Relaxed structures: P63/mmc Mg(0001) on I41/amd YSi2(001)

9 cells of Mg(0001) on 5 of YSi2(001), with [1-100] along [1-10]; the film is strained by +2.7% and −1.1% in the plane and −0.3% along its normal. The learned potential PET-MAD placed the film on the substrate, for up to three pairs of terminations. DFT then relaxed up to 6 Å on each side of the interface, with the rest of the substrate held and the rest of the film rigid, and the same atoms of each slab alone.

The interface (Mg45Si40Y20), relaxed in r2SCAN+rVV10:
105
Lattice="3.9527 3.9527 0 -11.8582 7.9054 0 0 0 38.4" pbc="T T F"
Si -1.973 3.947 6.64
Si 1.979 3.947 6.64
Si -9.879 7.899 6.64
Si -5.926 7.899 6.64
Si -1.973 7.899 6.64
Y 0.004 1.973 7.736
Y -7.901 5.926 7.736
Y -3.948 5.926 7.736
Y 0.005 5.926 7.736
Y -7.901 9.879 7.736
Si -1.973 3.949 8.927
Si 1.98 3.949 8.927
Si -9.879 7.902 8.927
Si -5.926 7.902 8.927
Si -1.973 7.902 8.927
Si -1.973 1.973 10.176
Si -5.926 5.926 10.176
Si -1.973 5.926 10.176
Si -9.878 9.879 10.176
Si -5.926 9.879 10.176
Y -3.953 3.952 11.368
Y 0 3.951 11.368
Y 3.953 3.951 11.368
Y -7.906 7.904 11.368
Y -3.953 7.904 11.368
Si -1.976 1.976 12.485
Si 1.976 1.976 12.485
Si -5.929 5.929 12.485
Si -1.976 5.929 12.485
Si -5.929 9.882 12.485
Si 0 1.976 13.737
Si -7.905 5.929 13.737
Si -3.953 5.929 13.737
Si 0 5.929 13.737
Si -7.905 9.882 13.737
Y 1.988 3.939 14.892
Y -5.946 3.973 14.901
Y -1.98 3.958 14.889
Y -9.873 7.891 14.904
Y -5.93 7.911 14.909
Si 0.014 1.924 16.086
Si -7.909 5.937 16.117
Si -0.013 5.95 16.064
Si -3.958 5.982 16.101
Si -7.902 9.854 16.108
Si 0.018 3.944 17.235
Si -3.978 3.983 17.289
Si -7.902 7.897 17.377
Si -3.957 7.934 17.375
Si -7.906 11.818 17.353
Y -1.966 1.994 18.334
Y -1.987 5.918 18.398
Y -9.908 9.851 18.436
Y -5.915 5.943 18.458
Y -5.936 9.883 18.472
Si -0.014 3.966 19.532
Si -3.899 3.881 19.601
Si 3.827 4.005 19.683
Si -7.92 7.906 19.73
Si -3.907 7.883 19.717
Mg 0.231 2.036 21.446
Mg -1.921 4.079 21.429
Mg 1.304 4.994 21.505
Mg -7.36 5.764 21.517
Mg -4.232 5.927 21.471
Mg -1.572 7.194 21.529
Mg -9.863 7.555 21.491
Mg -6.028 8.378 21.503
Mg -8.514 10.144 21.54
Mg -3.302 2.804 24.005
Mg 2.935 4.508 24.034
Mg -0.185 3.686 24.052
Mg -5.497 5.023 24.102
Mg -2.404 5.811 24.094
Mg -7.683 7.271 24.07
Mg -4.499 8.041 24.065
Mg -9.899 9.379 24.111
Mg -6.74 10.213 24.11
Mg 0.207 1.87 26.652
Mg -1.989 4.066 26.652
Mg 1.086 4.945 26.652
Mg -7.259 5.384 26.652
Mg -4.184 6.262 26.652
Mg -1.11 7.14 26.652
Mg -9.455 7.58 26.652
Mg -6.38 8.458 26.652
Mg -8.576 10.654 26.652
Mg -3.273 2.779 29.238
Mg -0.198 3.657 29.238
Mg 2.876 4.536 29.238
Mg -5.469 4.975 29.238
Mg -2.394 5.853 29.238
Mg -7.665 7.171 29.238
Mg -4.59 8.049 29.238
Mg -9.861 9.367 29.238
Mg -6.786 10.245 29.238
Mg 0.207 1.87 31.844
Mg -1.989 4.066 31.844
Mg 1.085 4.944 31.844
Mg -7.259 5.383 31.844
Mg -4.185 6.262 31.844
Mg -1.11 7.14 31.844
Mg -9.455 7.579 31.844
Mg -6.381 8.458 31.844
Mg -8.577 10.654 31.844

The strained slab of P63/mmc Mg(0001) alone (Mg45), relaxed in r2SCAN+rVV10:
45
Lattice="3.9527 3.9527 0 -11.8582 7.9054 0 0 0 24" pbc="T T F"
Mg 0.213 1.877 6.813
Mg -1.981 4.074 6.812
Mg 1.093 4.952 6.812
Mg -7.25 5.392 6.81
Mg -4.179 6.268 6.814
Mg -1.105 7.148 6.812
Mg -9.448 7.587 6.811
Mg -6.371 8.467 6.81
Mg -8.572 10.66 6.813
Mg -3.262 2.792 9.415
Mg -0.187 3.67 9.418
Mg 2.887 4.55 9.418
Mg -5.454 4.99 9.419
Mg -2.382 5.867 9.417
Mg -7.65 7.187 9.415
Mg -4.575 8.065 9.416
Mg -9.849 9.381 9.419
Mg -6.774 10.26 9.417
Mg 0.213 1.875 11.998
Mg -1.983 4.071 11.998
Mg 1.092 4.949 11.998
Mg -7.253 5.388 11.998
Mg -4.179 6.267 11.998
Mg -1.104 7.145 11.998
Mg -9.449 7.584 11.998
Mg -6.375 8.463 11.998
Mg -8.571 10.659 11.998
Mg -3.267 2.783 14.584
Mg -0.193 3.662 14.584
Mg 2.882 4.54 14.584
Mg -5.463 4.979 14.584
Mg -2.389 5.858 14.584
Mg -7.659 7.175 14.584
Mg -4.585 8.054 14.584
Mg -9.855 9.371 14.584
Mg -6.781 10.249 14.584
Mg 0.213 1.874 17.19
Mg -1.983 4.07 17.19
Mg 1.091 4.949 17.19
Mg -7.253 5.388 17.19
Mg -4.179 6.266 17.19
Mg -1.105 7.144 17.19
Mg -9.449 7.584 17.19
Mg -6.375 8.462 17.19
Mg -8.571 10.658 17.19
